Relaxed structures from a DFT study of these cases:
- bis(ethylcyclopentadienyl)ruthenium adsorbed on a full inhibitor layer of 1,3-diisopropylimidazol-2-ylidene (bound by IiPr + H* → C9H17N2*; 0.7 per nm²) on methylated amorphous SiO2 (a model of SiOCH), with 2.8 Si-CH3 and 1.4 OH per nm²
- the reaction O-H* + Ru(EtCp)2 → O-Ru(EtCp)* + EtCpH (Ru(EtCp)2 = bis(ethylcyclopentadienyl)ruthenium) at a full inhibitor layer of 1,3-diisopropylimidazol-2-ylidene (bound by IiPr + H* → C9H17N2*; 0.7 per nm²) on methylated amorphous SiO2 (a model of SiOCH), with 2.8 Si-CH3 and 1.4 OH per nm²

They can include metastable forms and reference structures, such as a clean host or a free molecule. Learned potentials proposed many of the starting structures, and made any amorphous part.

A slab (C27H54N2O56RuSi29), relaxed in r2SCAN+rVV10 with the first 34 atoms held:
169
Lattice="12.0481 0 0 -0.1842 12.0409 0 0 0 30" pbc="T T F"
H 6.495 8.504 6
H 1.397 2.37 6.221
H 5.891 4.253 6.189
H 11.44 11.547 6.236
O 0.269 11.591 6.618
O 0.771 2.226 6.933
O 8.161 3.645 7.092
H 10.633 4.226 7.212
Si 6.606 3.958 7.436
Si 6.571 8.685 7.449
Si 0.771 0.764 7.654
O 7.192 10.182 7.744
H 2.94 4.14 7.884
Si 9.444 3.98 8.027
O 5.941 2.668 8.148
O 7.549 7.546 8.092
O 5.076 8.57 8.086
O 2.237 0.405 8.21
O 6.488 5.182 8.481
O 9.145 0.083 8.704
O 11.695 0.874 8.784
O 9.067 5.368 8.81
O 3.884 10.753 8.875
O 9.703 2.679 8.951
Si 7.654 6.183 8.968
Si 7.948 10.878 9.001
Si 3.326 0.06 9.346
Si 10.2 1.178 9.301
Si 4.285 9.267 9.312
O 8.806 9.659 9.647
O 2.968 8.441 9.835
O 6.863 11.426 10.101
O 5.329 9.28 10.562
O 2.308 11.819 10.685
Si 3.017 4.295 9.333
O 3.009 5.89 9.48
O 4.474 1.164 9.665
Si 5.374 2.513 9.676
O 4.385 3.743 9.993
O 1.802 3.598 10.153
O 7.286 6.467 10.51
Si 2.843 7.027 10.584
O 6.532 2.63 10.831
O 10.329 1.078 10.9
Si 9.196 9.476 11.214
O 1.402 6.798 11.3
O 11.717 3.25 11.538
O 10.676 10.007 11.48
O 4.121 7.04 11.598
Si 1.28 3.31 11.66
O 9.008 7.958 11.717
Si 7.094 11.472 11.714
O 9.054 3.148 11.878
Si 7.66 7.09 11.943
Si 4.965 8.407 11.918
O 7.953 0.842 12.04
Si 10.472 2.299 11.956
Si 7.597 2.404 12.046
Si 1.99 0.292 12.126
O 8.151 10.331 12.092
O 1.959 1.929 12.219
O 0.311 11.819 12.308
O 6.398 7.961 12.52
O 1.672 4.57 12.648
O 5.857 11.316 12.748
Si 1.15 6.121 12.758
Si 11.424 10.601 12.786
O 3.984 9.268 12.87
O 7.966 5.946 13.018
O 0.307 9.348 13.248
O 2.731 11.64 13.269
O 10.779 1.792 13.429
O 11.695 6.126 13.37
O 7.112 2.722 13.564
H 9.255 3.888 13.758
H 3.988 4.116 13.829
O 1.932 7.155 13.762
H 3.904 2.348 13.901
O 10.414 11.213 13.881
Si 3.358 10.301 13.952
Si 1.136 8.487 14.331
Si 5.98 11.259 14.411
C 4.037 3.252 14.493
Si 8.494 5.784 14.547
Si 10.434 0.681 14.607
O 9.197 4.315 14.624
H 7.075 9.112 14.577
H 8.278 10.394 14.645
O 8.818 0.935 14.807
Si 7.473 1.813 14.92
H 5.029 3.226 14.938
Si 11.265 6.519 14.928
O 9.678 6.867 14.894
O 2.273 9.502 14.875
O 6.263 0.721 14.998
C 7.284 10.105 14.979
O 4.528 10.745 14.952
H 1.986 3.452 15.121
O 0.05 7.88 15.372
H 6.231 5.5 15.451
C 2.978 3.378 15.573
C 7.114 6.078 15.724
H 6.855 7.138 15.678
H 11.437 4.2 15.772
O 11.3 0.831 15.884
H 3.147 5.497 15.883
H 0.901 1.324 15.953
C 11.705 5.195 16.128
H 7.281 10.045 16.069
H 0.725 5.236 16.338
C 1.908 1.285 16.425
N 2.928 2.149 16.39
C 7.427 2.757 16.504
H 6.651 3.521 16.542
C 3.241 4.581 16.469
H 8.386 3.235 16.694
H 5.446 8.45 16.719
H 0.557 11.042 16.748
H 7.386 5.86 16.759
H 9.227 8.198 16.838
H 4.257 4.549 16.869
H 11.184 5.366 17.074
C 3.922 1.711 17.237
N 2.236 0.305 17.274
H 7.244 2.033 17.302
H 4.859 2.227 17.341
H 2.544 4.624 17.306
H 2.699 9.754 17.317
H 9.189 10.832 17.347
H 5.574 11.004 17.514
C 1.144 11.236 17.647
C 5.493 8.786 17.743
C 3.479 0.558 17.8
C 9.188 8.647 17.819
H 1.249 9.17 18.14
C 1.939 10.009 18.054
C 9.157 10.047 18.089
C 5.553 10.146 18.168
H 11.812 0.482 18.367
H 9.308 0.821 18.498
H 3.765 11.931 18.497
C 0.204 11.711 18.741
H 5.447 6.881 18.909
C 5.481 7.96 18.906
Ru 7.331 9.138 18.884
H 2.422 10.143 19.026
H 11.606 10.882 19.03
H 7.69 0.429 19.086
C 9.16 7.957 19.07
H 9.179 6.886 19.206
C 8.713 0.655 19.399
C 9.099 10.239 19.509
C 5.562 10.157 19.599
H 0.767 12.037 19.62
H 8.704 1.586 19.969
C 5.524 8.802 20.065
C 9.111 8.937 20.111
H 5.602 11.032 20.235
C 9.088 11.55 20.232
H 10.112 11.796 20.539
H 5.537 6.217 21.226
H 9.088 8.739 21.173
H 8.513 11.436 21.156
H 7.113 6.981 21.431
C 5.459 8.371 21.497
C 6.073 7.003 21.762
H 4.408 8.363 21.815
H 5.956 9.128 22.11
H 6.039 6.759 22.824

A slab (C27H54N2O56RuSi29), relaxed in r2SCAN+rVV10 with the first 34 atoms held:
169
Lattice="12.0481 0 0 -0.1842 12.0409 0 0 0 30" pbc="T T F"
H 6.495 8.504 6
H 1.397 2.37 6.221
H 5.891 4.253 6.189
H 11.44 11.547 6.236
O 0.269 11.591 6.618
O 0.771 2.226 6.933
O 8.161 3.645 7.092
H 10.633 4.226 7.212
Si 6.606 3.958 7.436
Si 6.571 8.685 7.449
Si 0.771 0.764 7.654
O 7.192 10.182 7.744
H 2.94 4.14 7.884
Si 9.444 3.98 8.027
O 5.941 2.668 8.148
O 7.549 7.546 8.092
O 5.076 8.57 8.086
O 2.237 0.405 8.21
O 6.488 5.182 8.481
O 9.145 0.083 8.704
O 11.695 0.874 8.784
O 9.067 5.368 8.81
O 3.884 10.753 8.875
O 9.703 2.679 8.951
Si 7.654 6.183 8.968
Si 7.948 10.878 9.001
Si 3.326 0.06 9.346
Si 10.2 1.178 9.301
Si 4.285 9.267 9.312
O 8.806 9.659 9.647
O 2.968 8.441 9.835
O 6.863 11.426 10.101
O 5.329 9.28 10.562
O 2.308 11.819 10.685
Si 3.017 4.295 9.334
O 3.022 5.892 9.465
O 4.476 1.162 9.664
Si 5.375 2.512 9.675
O 4.384 3.74 9.992
O 1.801 3.616 10.168
O 7.3 6.468 10.514
Si 2.854 7.021 10.575
O 6.539 2.629 10.823
O 10.321 1.079 10.904
Si 9.205 9.478 11.208
O 1.412 6.789 11.285
O 10.686 10.023 11.449
O 11.725 3.232 11.56
O 4.134 7.031 11.585
Si 1.29 3.313 11.678
O 9.02 7.964 11.724
Si 7.094 11.466 11.711
O 9.051 3.139 11.903
Si 7.671 7.093 11.948
Si 4.969 8.4 11.914
Si 10.472 2.291 11.973
Si 2.003 0.302 12.128
O 7.935 0.839 12.059
Si 7.587 2.404 12.053
O 8.163 10.336 12.084
O 1.99 1.938 12.223
O 0.312 11.854 12.311
O 6.405 7.964 12.52
O 1.661 4.578 12.667
Si 1.144 6.129 12.745
O 5.855 11.281 12.739
Si 11.42 10.628 12.757
O 3.972 9.248 12.863
O 7.981 5.955 13.03
O 0.315 9.384 13.215
O 11.672 6.168 13.324
O 2.739 11.629 13.265
O 10.773 1.788 13.454
O 7.073 2.729 13.561
H 9.244 3.867 13.798
O 1.911 7.174 13.75
O 10.375 11.216 13.835
Si 3.361 10.287 13.946
Si 1.122 8.512 14.3
Si 5.986 11.236 14.4
H 8.285 10.374 14.493
Si 10.4 0.662 14.607
Si 8.485 5.777 14.566
O 9.176 4.304 14.658
H 7.088 9.098 14.664
O 8.792 0.97 14.825
H 3.357 1.56 14.888
Si 7.423 1.821 14.918
Si 11.27 6.541 14.892
O 9.677 6.846 14.932
O 2.261 9.51 14.873
O 4.545 10.7 14.946
O 6.237 0.701 14.979
C 7.333 10.122 14.954
H 2.776 3.206 15.145
O 0.018 7.926 15.337
H 6.215 5.503 15.456
C 3.101 2.295 15.65
H 11.509 4.227 15.735
C 7.098 6.077 15.738
H 6.838 7.137 15.708
O 11.253 0.711 15.903
H 1.05 1.654 15.989
H 0.892 5.24 16.034
C 11.847 5.219 16.032
H 7.463 10.162 16.036
H 4.006 2.53 16.217
C 1.98 1.804 16.548
C 7.278 2.756 16.5
H 6.41 3.417 16.507
H 8.17 3.338 16.718
H 7.368 5.83 16.766
H 9.404 8.316 16.836
H 2.281 8.149 16.905
H 0.206 11.59 16.871
H 9.825 10.981 16.983
N 2.299 0.466 17.097
H 11.512 5.408 17.055
H 5.84 8.97 17.152
H 7.148 2.018 17.296
C 1.225 11.524 17.27
H 1.504 3.731 17.379
H 6.317 11.606 17.469
C 3.484 0.116 17.697
H 4.355 0.743 17.654
C 1.717 2.725 17.733
C 9.583 8.878 17.741
C 9.793 10.289 17.814
H 10.199 1.114 17.881
C 2.073 8.104 17.971
H 0.239 9.243 17.971
N 1.825 10.553 17.971
C 6.036 9.47 18.088
H 1.536 7.178 18.183
C 3.117 10.931 18.248
H 0.855 2.376 18.304
C 6.281 10.869 18.258
H 2.589 2.769 18.391
C 1.229 9.285 18.43
H 3.025 8.076 18.508
H 3.802 10.295 18.777
H 8.766 0.999 18.919
C 9.853 1.11 18.919
Ru 8.003 9.768 18.957
C 9.65 8.352 19.069
C 9.988 10.65 19.188
H 9.529 7.316 19.35
H 10.098 2.077 19.366
C 6.062 8.86 19.38
H 5.923 7.807 19.579
H 11.587 0.106 19.691
C 6.451 11.116 19.656
C 10.31 12.016 19.71
C 1.111 9.313 19.948
C 9.895 9.445 19.961
H 6.829 0.034 20.116
H 0.605 8.411 20.29
H 0.54 10.176 20.288
H 2.105 9.344 20.402
C 6.327 9.874 20.36
H 10.204 0.024 20.765
H 10.009 9.381 21.034
C 6.389 9.701 21.846
H 7.864 8.121 21.86
H 6.203 7.539 21.966
C 6.882 8.329 22.29
H 5.39 9.879 22.266
H 7.035 10.481 22.258
H 6.958 8.275 23.376

A slab (C27H54N2O56RuSi29), relaxed in r2SCAN+rVV10 with the first 34 atoms held:
169
Lattice="12.0481 0 0 -0.1842 12.0409 0 0 0 30" pbc="T T F"
H 6.495 8.504 6
H 1.397 2.37 6.221
H 5.891 4.253 6.189
H 11.44 11.547 6.236
O 0.269 11.591 6.618
O 0.771 2.226 6.933
O 8.161 3.645 7.092
H 10.633 4.226 7.212
Si 6.606 3.958 7.436
Si 6.571 8.685 7.449
Si 0.771 0.764 7.654
O 7.192 10.182 7.744
H 2.94 4.14 7.884
Si 9.444 3.98 8.027
O 5.941 2.668 8.148
O 7.549 7.546 8.092
O 5.076 8.57 8.086
O 2.237 0.405 8.21
O 6.488 5.182 8.481
O 9.145 0.083 8.704
O 11.695 0.874 8.784
O 9.067 5.368 8.81
O 3.884 10.753 8.875
O 9.703 2.679 8.951
Si 7.654 6.183 8.968
Si 7.948 10.878 9.001
Si 3.326 0.06 9.346
Si 10.2 1.178 9.301
Si 4.285 9.267 9.312
O 8.806 9.659 9.647
O 2.968 8.441 9.835
O 6.863 11.426 10.101
O 5.329 9.28 10.562
O 2.308 11.819 10.685
Si 3.017 4.295 9.334
O 3.023 5.893 9.464
O 4.477 1.161 9.664
Si 5.375 2.512 9.676
O 4.384 3.739 9.994
O 1.799 3.616 10.167
O 7.3 6.466 10.516
Si 2.854 7.021 10.574
O 6.539 2.629 10.824
O 10.321 1.08 10.905
Si 9.204 9.478 11.209
O 1.412 6.788 11.284
O 10.685 10.023 11.451
O 11.725 3.234 11.561
O 4.134 7.032 11.586
Si 1.289 3.313 11.678
O 9.021 7.963 11.723
Si 7.091 11.465 11.712
O 9.051 3.139 11.906
Si 7.672 7.094 11.949
Si 4.969 8.401 11.915
Si 10.473 2.291 11.975
Si 2.002 0.301 12.128
O 7.935 0.838 12.058
Si 7.587 2.403 12.053
O 8.161 10.335 12.085
O 1.988 1.937 12.222
O 0.313 11.847 12.313
O 6.405 7.964 12.52
O 1.663 4.576 12.667
Si 1.146 6.128 12.745
O 5.853 11.282 12.741
Si 11.419 10.624 12.762
O 3.973 9.249 12.865
O 7.981 5.959 13.035
O 0.305 9.374 13.224
O 11.675 6.166 13.328
O 2.74 11.63 13.265
O 10.779 1.785 13.455
O 7.074 2.727 13.562
O 1.916 7.173 13.748
H 9.229 3.869 13.783
O 10.377 11.214 13.842
Si 3.361 10.289 13.947
Si 1.123 8.506 14.304
Si 5.984 11.235 14.403
H 8.282 10.365 14.504
Si 10.405 0.662 14.61
O 9.181 4.302 14.647
Si 8.489 5.776 14.569
H 7.076 9.094 14.657
O 8.797 0.969 14.826
H 3.13 1.55 14.925
Si 7.427 1.82 14.919
Si 11.277 6.531 14.898
O 9.684 6.841 14.942
O 2.26 9.511 14.873
O 6.24 0.701 14.981
C 7.325 10.114 14.956
O 4.541 10.703 14.952
H 2.689 3.231 15.228
O 0.029 7.912 15.348
H 6.22 5.5 15.466
C 2.997 2.299 15.704
C 7.107 6.069 15.748
H 6.849 7.131 15.731
H 11.462 4.218 15.755
O 11.26 0.714 15.905
H 0.897 5.172 15.98
C 11.853 5.198 16.028
H 7.446 10.145 16.039
H 0.963 1.738 16.216
H 3.966 2.467 16.182
C 7.284 2.752 16.502
H 6.4 3.39 16.521
C 1.935 1.875 16.704
H 8.165 3.356 16.706
H 7.383 5.811 16.772
H 9.354 8.407 16.814
H 2.427 8.251 16.877
H 0.22 11.599 16.88
H 9.831 11.059 17.027
H 11.571 5.412 17.062
H 5.78 8.995 17.179
N 2.255 0.54 17.257
H 7.185 2.011 17.299
C 1.215 11.557 17.336
H 6.272 11.638 17.387
H 1.544 3.829 17.509
C 9.529 8.946 17.734
C 9.771 10.349 17.843
C 3.42 0.21 17.906
H 4.264 0.873 17.947
C 1.801 2.838 17.876
C 2.163 8.143 17.926
H 0.286 9.213 17.881
H 10.315 1.145 17.954
N 1.818 10.579 18.026
H 1.653 7.189 18.066
C 5.982 9.53 18.094
C 6.238 10.933 18.205
H 2.739 2.914 18.433
C 1.249 9.268 18.394
C 3.076 10.995 18.393
H 3.085 8.126 18.513
H 1.012 2.512 18.556
H 8.846 1.083 18.937
H 3.756 10.364 18.934
C 9.935 1.147 18.98
Ru 7.954 9.846 18.953
C 9.567 8.388 19.05
C 9.96 10.674 19.227
H 9.419 7.349 19.304
H 10.204 2.097 19.445
C 6.005 8.978 19.413
C 6.407 11.242 19.592
H 5.854 7.939 19.668
H 11.594 0.064 19.813
C 10.313 12.018 19.782
C 1.052 9.216 19.903
H 6.795 0.18 19.999
C 9.827 9.453 19.97
H 0.558 8.283 20.173
H 0.435 10.041 20.254
C 6.273 10.031 20.349
H 2.018 9.253 20.412
H 10.163 0.027 20.824
H 9.929 9.355 21.041
C 6.31 9.89 21.838
H 6.633 8.874 22.083
H 5.288 9.987 22.229
H 8.23 10.828 22.159
H 6.866 11.924 22.367
C 7.209 10.902 22.537
H 7.223 10.734 23.615

A slab (C13H36N2O56Si29), relaxed in r2SCAN+rVV10 with the first 34 atoms held:
136
Lattice="12.0481 0 0 -0.1842 12.0409 0 0 0 27.5" pbc="T T F"
H 6.495 8.504 6
H 1.397 2.37 6.221
H 5.891 4.253 6.189
H 11.44 11.547 6.235
O 0.269 11.591 6.618
O 0.771 2.226 6.933
O 8.161 3.645 7.092
H 10.633 4.226 7.212
Si 6.606 3.958 7.436
Si 6.571 8.685 7.449
Si 0.771 0.764 7.654
O 7.192 10.182 7.743
H 2.94 4.14 7.884
Si 9.444 3.98 8.027
O 5.941 2.668 8.148
O 7.549 7.546 8.092
O 5.076 8.57 8.086
O 2.237 0.405 8.21
O 6.488 5.182 8.481
O 9.145 0.083 8.704
O 11.695 0.874 8.784
O 9.067 5.368 8.81
O 3.884 10.753 8.875
O 9.703 2.679 8.951
Si 7.654 6.183 8.968
Si 7.948 10.878 9
Si 3.326 0.06 9.347
Si 10.2 1.178 9.301
Si 4.285 9.267 9.312
O 8.806 9.659 9.647
O 2.968 8.441 9.835
O 6.863 11.426 10.101
O 5.329 9.28 10.562
O 2.308 11.819 10.685
Si 3.016 4.298 9.332
O 3.011 5.893 9.478
O 4.474 1.165 9.666
Si 5.372 2.515 9.675
O 4.383 3.744 9.993
O 1.8 3.605 10.154
O 7.287 6.47 10.511
Si 2.845 7.027 10.584
O 6.53 2.637 10.829
O 10.323 1.074 10.899
Si 9.202 9.477 11.212
O 1.404 6.799 11.3
O 11.713 3.251 11.526
O 10.684 10.007 11.471
O 4.124 7.04 11.598
Si 1.275 3.313 11.659
O 9.012 7.96 11.716
Si 7.097 11.466 11.715
Si 10.47 2.3 11.949
O 9.051 3.148 11.875
Si 7.662 7.095 11.944
Si 4.965 8.409 11.918
O 7.938 0.844 12.04
Si 7.593 2.408 12.044
Si 1.99 0.296 12.124
O 8.166 10.337 12.095
O 1.957 1.933 12.216
O 0.312 11.822 12.304
O 6.4 7.969 12.522
O 1.657 4.571 12.653
Si 1.141 6.125 12.756
Si 11.429 10.601 12.779
O 5.871 11.285 12.759
O 3.975 9.267 12.865
O 7.969 5.953 13.02
O 0.314 9.349 13.237
O 2.732 11.643 13.27
O 10.784 1.792 13.419
O 11.681 6.149 13.357
O 7.111 2.729 13.563
H 9.251 3.892 13.742
O 1.927 7.152 13.764
H 3.908 2.312 13.902
H 3.929 4.083 13.929
Si 3.354 10.3 13.949
O 10.421 11.211 13.878
Si 1.134 8.486 14.325
Si 5.979 11.249 14.424
C 4.02 3.186 14.543
Si 10.438 0.682 14.595
O 9.202 4.313 14.612
Si 8.491 5.78 14.551
H 7.054 9.095 14.694
H 8.273 10.369 14.727
O 8.821 0.929 14.785
Si 7.479 1.809 14.909
Si 11.259 6.525 14.922
O 9.669 6.86 14.92
O 2.268 9.503 14.874
O 6.266 0.72 14.981
H 5.021 3.171 14.97
O 4.524 10.739 14.953
C 7.269 10.103 15.051
H 1.974 3.301 15.202
H 6.229 5.424 15.418
O 0.044 7.889 15.368
C 2.972 3.215 15.639
H 11.458 4.198 15.725
C 7.089 6.027 15.717
H 6.786 7.077 15.697
O 11.304 0.849 15.868
H 0.85 1.221 16.043
C 11.748 5.185 16.087
H 3.162 5.309 16.084
H 7.244 10.098 16.144
H 0.779 5.218 16.234
N 2.948 1.934 16.374
C 1.889 1.122 16.456
C 7.448 2.728 16.509
H 6.632 3.444 16.602
C 3.22 4.357 16.616
H 8.387 3.254 16.667
H 7.357 5.776 16.744
H 0.557 10.822 16.676
H 4.221 4.28 17.048
C 3.99 1.401 17.099
H 4.96 1.859 17.135
H 11.282 5.336 17.064
N 2.24 0.078 17.217
H 7.345 1.979 17.3
H 2.492 4.36 17.428
H 2.623 9.511 17.371
C 3.542 0.235 17.631
C 1.104 11.045 17.594
C 1.851 9.817 18.078
H 11.785 0.368 18.19
H 1.139 8.997 18.174
H 3.87 11.541 18.225
C 0.12 11.584 18.621
H 11.466 10.794 18.893
H 2.302 9.985 19.06
H 0.644 11.907 19.525

A slab (C13H36N2O56Si29), relaxed in r2SCAN+rVV10 with the first 34 atoms held:
136
Lattice="12.0481 0 0 -0.1842 12.0409 0 0 0 27.5" pbc="T T F"
H 6.495 8.504 6
H 1.397 2.37 6.221
H 5.891 4.253 6.189
H 11.44 11.547 6.235
O 0.269 11.591 6.618
O 0.771 2.226 6.933
O 8.161 3.645 7.092
H 10.633 4.226 7.212
Si 6.606 3.958 7.436
Si 6.571 8.685 7.449
Si 0.771 0.764 7.654
O 7.192 10.182 7.743
H 2.94 4.14 7.884
Si 9.444 3.98 8.027
O 5.941 2.668 8.148
O 7.549 7.546 8.092
O 5.076 8.57 8.086
O 2.237 0.405 8.21
O 6.488 5.182 8.481
O 9.145 0.083 8.704
O 11.695 0.874 8.784
O 9.067 5.368 8.81
O 3.884 10.753 8.875
O 9.703 2.679 8.951
Si 7.654 6.183 8.968
Si 7.948 10.878 9
Si 3.326 0.06 9.347
Si 10.2 1.178 9.301
Si 4.285 9.267 9.312
O 8.806 9.659 9.647
O 2.968 8.441 9.835
O 6.863 11.426 10.101
O 5.329 9.28 10.562
O 2.308 11.819 10.685
Si 3.016 4.298 9.332
O 3.014 5.894 9.476
O 4.474 1.164 9.666
Si 5.372 2.515 9.675
O 4.383 3.744 9.992
O 1.801 3.608 10.156
O 7.288 6.469 10.511
Si 2.846 7.026 10.583
O 6.529 2.637 10.829
O 10.321 1.076 10.9
Si 9.201 9.478 11.213
O 1.405 6.795 11.298
O 11.712 3.251 11.526
O 10.682 10.008 11.475
O 4.124 7.04 11.597
Si 1.274 3.313 11.66
O 9.011 7.961 11.716
Si 7.097 11.467 11.715
Si 10.469 2.301 11.95
O 9.05 3.149 11.876
Si 7.662 7.095 11.944
Si 4.965 8.408 11.918
O 7.936 0.845 12.042
Si 7.591 2.409 12.044
Si 1.989 0.296 12.124
O 8.166 10.338 12.096
O 1.955 1.933 12.215
O 0.311 11.822 12.304
O 6.4 7.968 12.522
O 1.656 4.57 12.656
Si 1.142 6.124 12.755
Si 11.427 10.603 12.783
O 5.87 11.285 12.758
O 3.976 9.267 12.865
O 7.971 5.956 13.021
O 0.31 9.35 13.242
O 2.73 11.643 13.268
O 10.784 1.795 13.421
O 11.682 6.149 13.358
O 7.108 2.732 13.563
H 9.251 3.89 13.751
O 1.928 7.154 13.761
H 3.903 2.25 13.914
H 3.898 4.021 13.913
Si 3.354 10.301 13.948
O 10.423 11.215 13.883
Si 1.134 8.486 14.326
Si 5.979 11.249 14.421
C 4.004 3.135 14.54
Si 10.436 0.687 14.599
O 9.199 4.315 14.618
Si 8.492 5.783 14.552
H 7.055 9.096 14.689
H 8.271 10.371 14.729
O 8.818 0.935 14.785
Si 7.475 1.812 14.908
Si 11.261 6.524 14.924
O 9.672 6.861 14.922
O 2.268 9.505 14.874
O 6.265 0.72 14.979
H 5.006 3.14 14.964
C 7.267 10.103 15.049
O 4.523 10.74 14.952
H 1.96 3.246 15.209
H 6.237 5.416 15.424
O 0.047 7.886 15.372
C 2.96 3.166 15.641
H 11.448 4.197 15.727
C 7.09 6.03 15.718
H 6.777 7.076 15.691
O 11.297 0.856 15.875
H 0.849 1.175 16.052
C 11.746 5.182 16.087
H 3.153 5.26 16.07
H 7.238 10.095 16.142
H 0.779 5.207 16.23
N 2.944 1.888 16.38
C 1.89 1.071 16.462
C 7.432 2.731 16.507
H 6.603 3.432 16.597
C 3.209 4.313 16.61
H 8.361 3.272 16.666
H 7.362 5.789 16.747
H 0.564 10.768 16.683
H 4.208 4.238 17.045
C 3.988 1.36 17.105
H 4.957 1.821 17.141
H 11.285 5.338 17.066
N 2.244 0.029 17.223
H 7.338 1.98 17.297
H 2.478 4.323 17.42
H 2.631 9.462 17.375
C 3.546 0.191 17.638
C 1.111 10.994 17.6
C 1.862 9.768 18.084
H 11.79 0.313 18.198
H 1.151 8.948 18.185
H 3.877 11.5 18.23
C 0.128 11.532 18.629
H 11.478 10.74 18.905
H 2.315 9.939 19.063
H 0.654 11.86 19.529

A slab (C27H54N2O56RuSi29), relaxed in r2SCAN+rVV10 with the first 34 atoms held:
169
Lattice="12.0481 0 0 -0.1842 12.0409 0 0 0 30" pbc="T T F"
H 6.495 8.504 6
H 1.397 2.37 6.221
H 5.891 4.253 6.189
H 11.44 11.547 6.235
O 0.269 11.591 6.618
O 0.771 2.226 6.933
O 8.161 3.645 7.092
H 10.633 4.226 7.212
Si 6.606 3.958 7.436
Si 6.571 8.685 7.449
Si 0.771 0.764 7.654
O 7.192 10.182 7.744
H 2.94 4.14 7.884
Si 9.444 3.98 8.027
O 5.941 2.668 8.148
O 7.549 7.546 8.092
O 5.076 8.57 8.086
O 2.237 0.405 8.21
O 6.488 5.182 8.481
O 9.145 0.083 8.704
O 11.695 0.874 8.784
O 9.067 5.368 8.81
O 3.884 10.753 8.875
O 9.703 2.679 8.951
Si 7.654 6.183 8.968
Si 7.948 10.878 9.001
Si 3.326 0.06 9.346
Si 10.2 1.178 9.301
Si 4.285 9.267 9.312
O 8.806 9.659 9.647
O 2.968 8.441 9.835
O 6.863 11.426 10.101
O 5.329 9.28 10.562
O 2.308 11.819 10.685
Si 3.012 4.284 9.323
O 3.02 5.882 9.453
O 4.473 1.164 9.667
Si 5.364 2.521 9.661
O 4.376 3.745 9.99
O 1.807 3.552 10.127
O 7.328 6.355 10.563
Si 2.853 7.014 10.556
O 6.545 2.687 10.763
O 10.349 1.096 10.903
O 1.398 6.764 11.238
Si 9.191 9.477 11.208
O 10.671 9.977 11.539
Si 1.318 3.273 11.649
O 11.755 3.254 11.555
O 4.121 7.036 11.583
O 8.999 7.941 11.606
Si 7.102 11.503 11.72
O 9.07 3.192 11.77
Si 10.467 2.347 11.94
Si 4.984 8.39 11.911
O 7.923 0.901 11.963
Si 7.619 2.477 11.957
Si 7.701 7.047 11.982
Si 1.967 0.26 12.12
O 8.166 10.361 12.093
O 1.973 1.892 12.231
O 0.285 11.796 12.293
O 6.414 7.938 12.497
O 1.777 4.538 12.598
Si 1.193 6.061 12.684
Si 11.411 10.599 12.835
O 5.904 11.333 12.812
O 4.043 9.234 12.922
O 11.74 5.999 13.303
O 8.097 6.161 13.276
O 2.657 11.533 13.254
O 10.741 1.841 13.43
O 7.088 2.838 13.448
O 0.272 9.351 13.373
O 1.951 7.125 13.673
H 10.222 8.361 13.735
H 8.683 9.192 13.922
O 10.446 11.266 13.94
Si 3.329 10.241 13.969
Si 1.128 8.381 14.339
C 9.36 8.488 14.385
Si 5.888 11.408 14.472
Si 10.288 0.737 14.562
O 8.651 0.881 14.557
H 5.146 6.948 14.583
Si 8.61 6.842 14.719
Si 7.418 1.904 14.771
O 6.116 0.927 14.941
H 3.223 1.174 14.863
Si 11.496 6.119 14.937
O 2.286 9.383 14.905
H 5.636 4.359 15.048
O 4.436 10.839 14.964
O 9.923 5.962 15.247
H 8.126 10.624 15.201
H 9.701 8.928 15.324
H 3.141 2.857 15.38
O 0.1 7.616 15.36
H 6.9 9.348 15.413
C 7.089 10.424 15.438
C 4.818 6.403 15.454
H -0.01 3.821 15.584
C 3.187 1.825 15.732
H 1.434 4.862 15.679
C 5.131 5.032 15.723
O 7.496 6.988 15.822
H 8.147 3.906 15.946
C 0.357 4.813 15.864
O 10.927 0.979 15.963
H 1.048 1.694 16.033
C 7.738 2.941 16.248
H 4.123 1.7 16.28
H 6.914 10.77 16.461
C 1.977 1.544 16.593
C 4.132 6.955 16.554
H 3.749 7.964 16.616
H 11.668 11.965 16.657
H 8.491 2.427 16.852
H 6.857 3.133 16.859
H 0.186 4.936 16.938
N 1.917 0.122 17.002
C 4.626 4.744 17.021
H 11.245 9.205 17.058
C 0.575 11.502 17.07
Ru 6.171 6.269 17.232
H 4.68 3.789 17.52
H 9.053 7.34 17.491
H 2.016 3.442 17.599
C 4.013 5.928 17.555
C 2.73 11.409 17.573
H 3.759 11.719 17.583
H 1.009 7.661 17.74
N 0.813 10.331 17.669
H 5.26 9.455 17.752
C 1.946 2.386 17.859
H 8.62 4.737 17.873
H 7.74 9.578 17.935
C 11.779 9.377 17.995
C 2.152 10.252 17.994
C 8.038 5.566 18.246
H 1.02 2.225 18.414
C 8.567 6.969 18.393
H 2.793 2.129 18.502
H 2.144 5.916 18.506
C 0.308 8.062 18.47
H 2.59 9.385 18.452
H 11.545 7.343 18.582
H 10.402 10.929 18.622
C 7.252 7.665 18.669
C 7.15 9.151 18.75
C 5.734 9.708 18.703
C 3.192 6.038 18.804
H 5.746 10.796 18.805
C 10.845 10.012 19.014
C 6.893 5.421 19.06
H 3.269 7.059 19.193
H 9.272 7.064 19.24
C 6.395 6.744 19.317
H 10.041 9.316 19.251
H 6.458 4.495 19.407
H 0.804 8.167 19.439
H 3.428 4.008 19.535
H 5.117 9.311 19.514
H 7.638 9.483 19.679
C 3.492 5.03 19.907
H 5.516 6.992 19.892
H 11.385 10.245 19.935
H 4.483 5.167 20.337
H 2.763 5.128 20.713
